Relaxed structures from a DFT study of atomic F adsorbed on fluorinated rutile TiO2(110), with 5.2 terminal F and 5.2 bridging F per nm²

They can include metastable forms and reference structures, such as a clean host or a free molecule. Learned potentials proposed many of the starting structures, and made any amorphous part.

A slab (F13H12O72Ti36, net moment 1 μB), relaxed in r2SCAN+rVV10 with the first 54 atoms held:
133
Lattice="10.9719 0 0 3.3121 10.4601 0 0 0 28" pbc="T T F"
H 0.694 0.504 5
H 3.074 2.247 5
H 5.455 3.991 5
H 7.835 5.734 5
H 10.216 7.477 5
H 12.597 9.221 5
H 6.2 1.511 5.433
O 2.484 1.582 5.391
O 4.865 3.325 5.391
H 8.581 3.255 5.433
H 10.962 4.998 5.433
O 7.245 5.068 5.391
H 2.371 6.741 5.433
O 9.626 6.812 5.391
H 4.751 8.485 5.433
O 12.007 8.555 5.391
H 7.132 10.228 5.433
O 3.415 10.299 5.391
O 6.676 0.872 6.001
O 9.057 2.615 6.001
O 11.438 4.358 6.001
O 2.846 6.102 6.001
O 5.227 7.845 6.001
O 7.608 9.588 6.001
Ti 0 0 7.27
Ti 5.486 0 7.27
O 9.032 0.152 7.27
O 4.321 1.591 7.27
Ti 2.381 1.743 7.27
Ti 7.867 1.743 7.27
O 11.413 1.895 7.27
O 6.701 3.335 7.27
Ti 4.761 3.487 7.27
Ti 10.247 3.487 7.27
O 2.821 3.639 7.27
O 9.082 5.078 7.27
Ti 1.656 5.23 7.27
Ti 7.142 5.23 7.27
O 5.202 5.382 7.27
O 11.463 6.821 7.27
Ti 4.037 6.973 7.27
Ti 9.523 6.973 7.27
O 7.583 7.125 7.27
O 2.871 8.565 7.27
Ti 6.417 8.717 7.27
Ti 11.903 8.717 7.27
O 9.963 8.869 7.27
O 5.252 10.308 7.27
O 6.676 0.872 8.538
O 9.057 2.615 8.538
O 11.438 4.358 8.538
O 2.846 6.102 8.538
O 5.227 7.845 8.538
O 7.608 9.588 8.538
O 2.413 1.721 9.303
O 4.79 3.461 9.302
O 7.158 5.204 9.293
O 9.546 6.957 9.281
O 11.928 8.703 9.281
O 3.35 10.449 9.292
Ti 10.731 7.841 10.416
O 8.627 0.708 10.516
Ti 6.711 0.862 10.531
O 10.996 2.435 10.488
Ti 3.603 2.592 10.504
Ti 9.088 2.606 10.521
O 2.416 4.204 10.518
O 9.498 4.484 10.518
O 4.824 5.95 10.488
Ti 8.285 6.017 10.535
O 7.186 7.688 10.517
Ti 5.238 7.821 10.522
O 3.324 7.997 10.519
O 9.566 9.423 10.524
Ti 7.619 9.562 10.531
Ti 13.208 9.622 10.537
Ti 1.225 0.891 10.642
O 4.765 0.997 10.574
O 7.134 2.738 10.572
Ti 5.942 4.346 10.644
Ti 11.472 4.354 10.573
Ti 2.852 6.077 10.574
O 11.898 6.24 10.553
O 5.702 9.724 10.572
O 7.159 5.23 11.833
O 9.54 6.972 11.822
O 11.914 8.71 11.822
O 3.322 10.454 11.834
O 2.392 1.766 11.854
O 4.751 3.493 11.854
O 11.364 4.22 12.435
O 3.011 6.139 12.436
O 6.747 0.817 12.535
O 9.117 2.568 12.536
O 5.265 7.783 12.536
O 7.651 9.513 12.535
Ti 9.569 6.93 13.635
Ti 11.945 8.668 13.635
Ti 7.969 1.739 13.739
Ti 10.44 3.517 13.721
O 2.865 3.594 13.738
Ti 3.963 6.806 13.721
Ti 6.403 8.627 13.739
Ti 8.836 10.421 13.728
O 4.399 1.498 13.79
O 6.773 3.278 13.827
O 9.125 5.035 13.8
O 11.486 6.802 13.771
O 2.912 8.52 13.8
O 5.298 10.232 13.828
O 9.046 0.11 13.903
Ti 2.416 1.646 13.887
O 11.427 1.86 13.865
Ti 4.857 3.433 13.888
O 5.244 5.367 13.865
O 7.631 7.109 13.903
O 9.993 8.842 13.876
Ti 7.216 5.208 14.026
Ti 3.325 10.393 14.026
F 6.708 0.843 15.027
F 9.086 2.588 15.037
F 5.257 7.817 15.037
F 7.638 9.558 15.027
F 11.414 4.484 15.17
F 2.745 6.173 15.171
F 2.437 1.917 15.629
F 4.595 3.494 15.63
Ti 11.829 6.332 15.698
F 9.984 6.646 15.743
F 12.088 8.186 15.744
F 7.217 5.145 15.774
F 3.383 10.373 15.773
F 12.092 5.972 17.38

A slab (F13H12O72Ti36, net moment 1 μB), relaxed in r2SCAN+rVV10 with the first 54 atoms held:
133
Lattice="10.9719 0 0 3.3121 10.4601 0 0 0 28" pbc="T T F"
H 0.694 0.504 5
H 3.074 2.247 5
H 5.455 3.991 5
H 7.835 5.734 5
H 10.216 7.477 5
H 12.597 9.221 5
H 6.2 1.511 5.433
O 2.484 1.582 5.391
O 4.865 3.325 5.391
H 8.581 3.255 5.433
H 10.962 4.998 5.433
O 7.245 5.068 5.391
H 2.371 6.741 5.433
O 9.626 6.812 5.391
H 4.751 8.485 5.433
O 12.007 8.555 5.391
H 7.132 10.228 5.433
O 3.415 10.299 5.391
O 6.676 0.872 6.001
O 9.057 2.615 6.001
O 11.438 4.358 6.001
O 2.846 6.102 6.001
O 5.227 7.845 6.001
O 7.608 9.588 6.001
Ti 0 0 7.27
Ti 5.486 0 7.27
O 9.032 0.152 7.27
O 4.321 1.591 7.27
Ti 2.381 1.743 7.27
Ti 7.867 1.743 7.27
O 11.413 1.895 7.27
O 6.701 3.335 7.27
Ti 4.761 3.487 7.27
Ti 10.247 3.487 7.27
O 2.821 3.639 7.27
O 9.082 5.078 7.27
Ti 1.656 5.23 7.27
Ti 7.142 5.23 7.27
O 5.202 5.382 7.27
O 11.463 6.821 7.27
Ti 4.037 6.973 7.27
Ti 9.523 6.973 7.27
O 7.583 7.125 7.27
O 2.871 8.565 7.27
Ti 6.417 8.717 7.27
Ti 11.903 8.717 7.27
O 9.963 8.869 7.27
O 5.252 10.308 7.27
O 6.676 0.872 8.538
O 9.057 2.615 8.538
O 11.438 4.358 8.538
O 2.846 6.102 8.538
O 5.227 7.845 8.538
O 7.608 9.588 8.538
O 2.404 1.732 9.266
O 4.782 3.473 9.267
O 7.17 5.213 9.271
O 9.557 6.956 9.285
O 11.927 8.692 9.284
O 3.337 10.441 9.271
Ti 3.587 2.611 10.425
O 8.647 0.716 10.48
Ti 1.14 0.789 10.534
O 4.753 1.012 10.539
O 11.013 2.458 10.508
Ti 9.07 2.589 10.548
O 7.147 2.768 10.51
O 2.421 4.197 10.512
Ti 11.445 4.335 10.544
Ti 6.061 4.393 10.534
O 4.797 5.941 10.508
Ti 2.873 6.093 10.545
O 7.172 7.67 10.479
Ti 5.256 7.83 10.548
Ti 10.738 7.827 10.548
O 9.56 9.431 10.519
O 5.669 9.72 10.51
Ti 6.679 0.852 10.587
O 9.524 4.489 10.553
Ti 8.383 6.125 10.639
O 11.905 6.23 10.558
O 3.311 7.973 10.553
Ti 7.635 9.586 10.587
Ti 13.072 9.558 10.639
O 0.007 0.013 11.818
O 2.391 1.752 11.804
O 4.764 3.489 11.804
O 7.141 5.238 11.818
O 9.534 6.969 11.829
O 11.919 8.716 11.829
O 6.823 0.913 12.433
O 7.535 9.469 12.432
O 9.072 2.551 12.52
O 11.468 4.302 12.515
O 2.902 6.064 12.515
O 5.295 7.819 12.52
Ti 2.388 1.744 13.637
Ti 4.771 3.488 13.638
Ti 7.759 1.621 13.725
Ti 10.161 3.501 13.746
Ti 12.626 5.244 13.719
Ti 4.061 7.068 13.746
Ti 6.577 8.791 13.725
O 4.325 1.598 13.768
O 6.729 3.304 13.782
O 9.097 4.994 13.768
O 11.532 6.74 13.775
O 2.959 8.533 13.768
O 5.285 10.281 13.781
O 9.035 0.157 13.892
O 11.449 1.887 13.882
O 2.833 3.636 13.858
O 5.211 5.354 13.882
O 7.589 7.133 13.893
O 10.043 8.774 13.891
Ti 0.04 0.021 14.012
Ti 7.122 5.207 14.012
Ti 9.542 7.036 13.972
Ti 11.851 8.725 13.971
F 9.068 2.599 15.028
F 11.445 4.34 15.011
F 2.873 6.097 15.011
F 5.25 7.838 15.027
F 6.552 0.983 15.175
F 7.551 9.749 15.175
Ti 4.657 1.145 15.674
F 2.803 1.459 15.72
F 4.917 3.007 15.721
F 9.61 6.8 15.711
F 12.055 8.592 15.711
F 7.208 5.139 15.755
F 3.391 10.378 15.755
F 4.904 0.806 17.366

A slab (F12H12O72Ti36), relaxed in r2SCAN+rVV10 with the first 54 atoms held:
132
Lattice="10.9719 0 0 3.3121 10.4601 0 0 0 28" pbc="T T F"
H 0.694 0.504 5
H 3.074 2.247 5
H 5.455 3.991 5
H 7.835 5.734 5
H 10.216 7.477 5
H 12.597 9.221 5
H 6.2 1.511 5.433
O 2.484 1.582 5.391
O 4.865 3.325 5.391
H 8.581 3.255 5.433
H 10.962 4.998 5.433
O 7.245 5.068 5.391
H 2.371 6.741 5.433
O 9.626 6.812 5.391
H 4.751 8.485 5.433
O 12.007 8.555 5.391
H 7.132 10.228 5.433
O 3.415 10.299 5.391
O 6.676 0.872 6.001
O 9.057 2.615 6.001
O 11.438 4.358 6.001
O 2.846 6.102 6.001
O 5.227 7.845 6.001
O 7.608 9.588 6.001
Ti 0 0 7.27
Ti 5.486 0 7.27
O 9.032 0.152 7.27
O 4.321 1.591 7.27
Ti 2.381 1.743 7.27
Ti 7.867 1.743 7.27
O 11.413 1.895 7.27
O 6.701 3.335 7.27
Ti 4.761 3.487 7.27
Ti 10.247 3.487 7.27
O 2.821 3.639 7.27
O 9.082 5.078 7.27
Ti 1.656 5.23 7.27
Ti 7.142 5.23 7.27
O 5.202 5.382 7.27
O 11.463 6.821 7.27
Ti 4.037 6.973 7.27
Ti 9.523 6.973 7.27
O 7.583 7.125 7.27
O 2.871 8.565 7.27
Ti 6.417 8.717 7.27
Ti 11.903 8.717 7.27
O 9.963 8.869 7.27
O 5.252 10.308 7.27
O 6.676 0.872 8.538
O 9.057 2.615 8.538
O 11.438 4.358 8.538
O 2.846 6.102 8.538
O 5.227 7.845 8.538
O 7.608 9.588 8.538
O 2.418 1.724 9.303
O 4.786 3.458 9.303
O 7.165 5.205 9.284
O 9.549 6.958 9.283
O 11.927 8.7 9.283
O 3.348 10.444 9.284
Ti 10.729 7.842 10.419
O 8.628 0.71 10.514
Ti 6.707 0.86 10.524
O 10.998 2.438 10.487
Ti 3.598 2.596 10.533
Ti 9.093 2.596 10.506
O 2.417 4.204 10.529
O 9.502 4.486 10.522
O 4.821 5.949 10.487
Ti 8.275 6.004 10.523
O 7.184 7.687 10.515
Ti 5.244 7.809 10.506
O 3.32 7.994 10.523
O 9.565 9.425 10.517
Ti 7.617 9.563 10.524
Ti 13.221 9.626 10.523
O 4.767 0.993 10.577
O 7.141 2.735 10.57
Ti 11.468 4.352 10.579
Ti 2.851 6.079 10.579
O 11.896 6.241 10.566
O 5.702 9.716 10.57
Ti 1.248 0.896 10.654
Ti 5.927 4.322 10.655
O 0.005 0.001 11.834
O 2.39 1.741 11.848
O 4.776 3.488 11.848
O 7.155 5.236 11.834
O 9.522 6.993 11.828
O 11.9 8.733 11.828
O 11.364 4.215 12.449
O 3.017 6.137 12.449
O 6.743 0.805 12.537
O 9.122 2.578 12.532
O 5.255 7.781 12.532
O 7.663 9.513 12.537
Ti 9.417 6.996 13.628
Ti 11.928 8.834 13.628
Ti 5.473 0.031 13.73
Ti 7.889 1.821 13.729
Ti 10.379 3.52 13.693
O 11.546 6.721 13.675
Ti 3.978 6.866 13.693
Ti 6.348 8.728 13.729
O 4.393 1.506 13.777
O 6.781 3.293 13.773
O 9.125 5.058 13.8
O 2.89 8.528 13.801
O 5.28 10.229 13.773
O 9.06 0.137 13.887
O 11.421 1.883 13.909
O 2.893 3.556 13.896
O 5.224 5.38 13.91
O 7.602 7.104 13.887
O 10.019 8.807 13.911
Ti 2.392 1.822 13.957
Ti 4.697 3.509 13.957
Ti 7.185 5.173 14.009
Ti 3.366 10.413 14.01
F 6.713 0.849 15.025
F 9.059 2.589 15.036
F 5.264 7.845 15.036
F 7.631 9.554 15.025
F 11.413 4.45 15.228
F 2.778 6.163 15.229
Ti 11.839 6.32 15.301
F 2.477 1.575 15.702
F 4.907 3.353 15.702
F 10.037 6.633 15.707
F 12.085 8.132 15.708
F 7.24 5.136 15.759
F 3.383 10.352 15.76
